Relaxed structures: Fm-3m CaS(100) on P21/c HfO2(111)

6 cells of CaS(100) on 2 of HfO2(111), with [011] along [10-1]; the film is strained by +2.4% and −1.9% in the plane and +0.1% along its normal. The learned potential PET-MAD placed the film on the substrate, for up to three pairs of terminations. DFT then relaxed up to 6 Å on each side of the interface, with the rest of the substrate held and the rest of the film rigid, and the same atoms of each slab alone.

The interface (42 Ca, 56 Hf, 112 O and 42 S atoms), relaxed in r2SCAN+rVV10:
252
Lattice="4.1785 6.7073 0 -10.3369 6.7073 0 0 0 51.2" pbc="T T F"
O -1.208 1.411 6.512
O -4.287 8.119 6.512
O -9.269 6.27 6.823
O -2.011 6.27 6.823
O -7.187 8.807 6.771
O 0.071 8.807 6.771
O -5.791 5.434 7.027
O 1.466 5.434 7.027
Hf -3.947 6.417 7.452
Hf 3.311 6.417 7.452
Hf -7.518 6.838 7.521
Hf -0.26 6.838 7.521
Hf -2.227 2.633 7.702
Hf -5.306 9.34 7.702
Hf 1.735 3.395 7.784
Hf -1.344 10.102 7.784
O -3.614 4.27 8.108
O -6.693 10.977 8.108
O -0.323 3.401 8.157
O -3.402 10.108 8.157
O -5.611 7.574 8.635
O 1.647 7.574 8.635
O -8.548 8.248 8.762
O -1.29 8.248 8.762
O -7.802 5.865 9.291
O -0.544 5.865 9.291
O -3.444 6.518 9.489
O 3.813 6.518 9.489
O -5.599 4.09 9.712
O 1.659 4.09 9.712
O -2.209 3.1 9.909
O -5.288 9.808 9.909
Hf -0.353 4.079 10.227
Hf -3.432 10.786 10.227
Hf -3.705 4.56 10.348
Hf -6.784 11.267 10.348
Hf -8.84 7.256 10.504
Hf -1.582 7.256 10.504
Hf -4.972 7.726 10.622
Hf 2.285 7.726 10.622
O -0.002 1.998 10.946
O -3.081 8.706 10.946
O -6.954 7.676 11.139
O 0.303 7.676 11.139
O -1.891 5.281 11.349
O -4.97 11.988 11.349
O -4.714 5.975 11.605
O 2.544 5.975 11.605
O -4.198 3.529 12.059
O -7.277 10.236 12.059
O 0.246 4.245 12.318
O -2.833 10.952 12.318
O -1.958 1.898 12.548
O -5.037 8.605 12.548
O -8.906 7.53 12.727
O -1.648 7.53 12.727
Hf -7.008 8.498 13.089
Hf 0.25 8.498 13.089
Hf -0.057 2.284 13.174
Hf -3.136 8.991 13.174
Hf -5.163 4.954 13.322
Hf 2.095 4.954 13.322
Hf -1.292 5.447 13.407
Hf -4.371 12.154 13.407
O -6.651 6.415 13.768
O 0.607 6.415 13.768
O -3.262 5.34 13.948
O -6.341 12.047 13.948
O 1.792 2.992 14.178
O -1.288 9.7 14.178
O -1.022 3.709 14.437
O -4.101 10.416 14.437
O -0.514 1.234 14.87
O -3.594 7.941 14.87
O -6.407 8.658 15.129
O 0.851 8.658 15.129
O -8.611 6.31 15.358
O -1.353 6.31 15.358
O -5.223 5.235 15.538
O 2.035 5.235 15.538
Hf -3.324 6.203 15.9
Hf -6.403 12.91 15.9
Hf -6.71 6.696 15.985
Hf 0.547 6.696 15.985
Hf -1.479 2.659 16.133
Hf -4.559 9.367 16.133
Hf -7.945 9.86 16.217
Hf -0.687 9.86 16.217
O -2.967 4.12 16.579
O -6.046 10.828 16.579
O 0.421 3.045 16.759
O -2.658 9.753 16.759
O -4.862 7.405 16.988
O 2.396 7.405 16.988
O -7.675 8.122 17.247
O -0.418 8.122 17.247
O -7.168 5.646 17.681
O 0.09 5.646 17.681
O -2.724 6.363 17.94
O -5.803 13.07 17.94
O -4.928 4.016 18.169
O 2.33 4.015 18.169
O -1.539 2.941 18.349
O -4.618 9.648 18.349
Hf 0.359 3.908 18.711
Hf -2.72 10.616 18.711
Hf -3.027 4.401 18.795
Hf -6.106 11.109 18.795
Hf -8.133 7.072 18.943
Hf -0.875 7.072 18.943
Hf -1.182 0.858 19.028
Hf -4.261 7.565 19.028
O 0.716 1.826 19.39
O -2.363 8.533 19.39
O -6.232 7.458 19.57
O 1.026 7.458 19.57
O -1.178 5.11 19.799
O -4.258 11.818 19.799
O -3.992 5.827 20.058
O 3.266 5.827 20.058
O -3.501 3.391 20.489
O -6.55 10.063 20.536
O 0.99 4.069 20.74
O -2.148 10.776 20.787
O -1.229 1.699 20.963
O -4.32 8.413 20.993
O -8.175 7.364 21.19
O -0.949 7.371 21.159
Hf 0.943 8.362 21.436
Hf 0.68 2.109 21.579
Hf -6.268 8.318 21.605
Hf -2.456 8.816 21.66
Hf -4.507 4.808 21.772
Hf 2.8 4.763 21.752
Hf -0.59 5.291 21.825
Hf -7.836 5.262 21.905
O 1.283 6.258 22.125
O -5.997 6.233 22.242
O -2.599 5.278 22.346
O -5.657 11.984 22.411
O -0.576 9.545 22.614
O -0.389 3.513 22.744
O -7.785 9.551 22.737
O -3.434 10.229 22.944
O 0.328 1.135 23.322
O -2.611 1.798 23.388
O -2.749 7.811 23.384
O -5.483 8.366 23.559
O 2.664 5.139 23.933
O -0.613 6.008 23.862
O -4.583 5.048 24.004
O -7.889 6.056 23.975
Hf 1.268 6.682 24.242
Hf -2.63 5.953 24.29
Hf -5.743 12.735 24.316
Hf -0.799 2.512 24.446
Hf -4.171 2.952 24.62
Hf -6.007 6.651 24.562
Hf -3.799 9.143 24.709
O -2.302 3.934 24.874
Hf -7.53 9.941 24.904
O -5.487 10.797 25.142
O 0.797 3.284 25.312
O 3.037 7.268 25.273
O -1.911 9.575 25.332
O -4.002 7.074 25.422
O 0.449 7.953 25.554
O -7.033 8.162 25.555
S -6.412 5.523 27.248
S 2.61 4.337 27.435
Ca 1.821 7.323 27.501
Ca -0.15 3.794 27.609
S -1.006 6.455 27.628
S -4.322 8.957 27.641
Ca -1.566 9.303 27.619
Ca -5.005 11.59 27.612
S 0.51 0.929 27.722
S -3.069 3.345 27.702
Ca -3.73 6.143 27.675
Ca -7.119 8.181 27.782
S -0.199 3.788 30.445
Ca 2.548 4.376 30.436
Ca -0.913 6.574 30.425
S 1.846 7.143 30.413
S -5.013 11.622 30.449
Ca 0.437 0.993 30.463
Ca -2.999 3.249 30.456
Ca -6.436 5.466 30.464
S -3.716 6.067 30.477
S -7.097 8.27 30.516
Ca -4.335 8.856 30.477
S -1.59 9.404 30.463
S 0.451 1.006 33.29
S -2.995 3.242 33.29
Ca -0.227 3.801 33.29
S 2.54 4.36 33.29
S -6.44 5.478 33.29
Ca -3.673 6.037 33.29
S -0.905 6.596 33.29
Ca 1.862 7.155 33.29
Ca -7.118 8.273 33.29
S -4.351 8.832 33.29
Ca -1.584 9.39 33.29
Ca -5.029 11.626 33.29
Ca 0.451 1.006 36.136
Ca -2.995 3.242 36.136
S -0.227 3.801 36.136
Ca 2.54 4.36 36.136
Ca -6.44 5.478 36.136
S -3.673 6.037 36.136
Ca -0.905 6.596 36.136
S 1.862 7.155 36.136
S -7.118 8.273 36.136
Ca -4.351 8.832 36.136
S -1.584 9.39 36.136
S -5.029 11.626 36.136
S 0.451 1.006 38.982
S -2.995 3.242 38.982
Ca -0.227 3.801 38.982
S 2.54 4.36 38.982
S -6.44 5.478 38.982
Ca -3.673 6.037 38.982
S -0.905 6.596 38.982
Ca 1.862 7.155 38.982
Ca -7.118 8.273 38.982
S -4.351 8.832 38.982
Ca -1.584 9.39 38.982
Ca -5.029 11.626 38.982
Ca 0.452 1.007 41.837
Ca -2.994 3.243 41.837
S -0.228 3.803 41.801
Ca 2.541 4.361 41.837
Ca -6.439 5.479 41.837
S -3.673 6.038 41.801
Ca -0.904 6.597 41.837
S 1.862 7.156 41.801
S -7.119 8.274 41.801
Ca -4.35 8.833 41.837
S -1.584 9.392 41.801
S -5.03 11.628 41.801
Ca -0.225 3.801 44.59
Ca -3.671 6.037 44.59
Ca 1.864 7.155 44.59
Ca -7.117 8.273 44.59
Ca -1.582 9.39 44.59
Ca -5.027 11.626 44.59
S 0.453 1.008 44.673
S -2.993 3.243 44.673
S 2.542 4.361 44.673
S -6.439 5.479 44.673
S -0.904 6.597 44.673
S -4.349 8.833 44.673

The strained slab of Fm-3m CaS(100) alone (42 Ca and 42 S atoms), relaxed in r2SCAN+rVV10:
84
Lattice="4.1785 6.7073 0 -10.3369 6.7073 0 0 0 30.24" pbc="T T F"
S 0.452 0.994 6.581
S -2.993 3.23 6.581
S 2.541 4.348 6.581
S -6.439 5.465 6.581
S -0.904 6.583 6.581
S -4.35 8.819 6.581
Ca -0.226 3.787 6.676
Ca -3.672 6.024 6.676
Ca 1.863 7.142 6.676
Ca -7.117 8.259 6.676
Ca -1.582 9.377 6.676
Ca -5.028 11.613 6.676
Ca 0.452 0.993 9.428
Ca -2.994 3.23 9.427
S -0.226 3.788 9.45
Ca 2.541 4.347 9.427
Ca -6.439 5.465 9.428
S -3.672 6.024 9.45
Ca -0.904 6.583 9.427
S 1.863 7.142 9.45
S -7.118 8.26 9.45
Ca -4.35 8.819 9.428
S -1.583 9.378 9.45
S -5.028 11.614 9.45
S 0.452 0.993 12.275
S -2.994 3.229 12.275
Ca -0.226 3.788 12.275
S 2.541 4.347 12.275
S -6.439 5.465 12.275
Ca -3.672 6.024 12.275
S -0.904 6.583 12.275
Ca 1.863 7.142 12.275
Ca -7.118 8.26 12.275
S -4.35 8.819 12.275
Ca -1.583 9.378 12.275
Ca -5.028 11.613 12.275
Ca 0.452 0.993 15.121
Ca -2.994 3.229 15.121
S -0.226 3.788 15.121
Ca 2.541 4.347 15.121
Ca -6.439 5.465 15.121
S -3.672 6.024 15.121
Ca -0.904 6.583 15.121
S 1.863 7.142 15.121
S -7.118 8.26 15.121
Ca -4.35 8.819 15.121
S -1.583 9.378 15.121
S -5.028 11.613 15.121
S 0.452 0.993 17.967
S -2.994 3.229 17.967
Ca -0.226 3.788 17.967
S 2.541 4.347 17.967
S -6.439 5.465 17.967
Ca -3.672 6.024 17.967
S -0.904 6.583 17.967
Ca 1.863 7.142 17.967
Ca -7.118 8.26 17.967
S -4.35 8.819 17.967
Ca -1.583 9.378 17.967
Ca -5.028 11.613 17.967
Ca 0.453 0.995 20.821
Ca -2.993 3.23 20.821
S -0.227 3.79 20.786
Ca 2.542 4.348 20.821
Ca -6.438 5.466 20.821
S -3.672 6.026 20.786
Ca -0.903 6.584 20.821
S 1.862 7.144 20.786
S -7.118 8.261 20.786
Ca -4.349 8.82 20.821
S -1.583 9.379 20.786
S -5.029 11.615 20.786
Ca -0.224 3.788 23.575
Ca -3.67 6.024 23.575
Ca 1.865 7.142 23.575
Ca -7.116 8.26 23.575
Ca -1.581 9.378 23.575
Ca -5.027 11.613 23.575
S 0.453 0.995 23.658
S -2.992 3.231 23.658
S 2.543 4.349 23.658
S -6.438 5.466 23.658
S -0.903 6.584 23.658
S -4.348 8.82 23.658
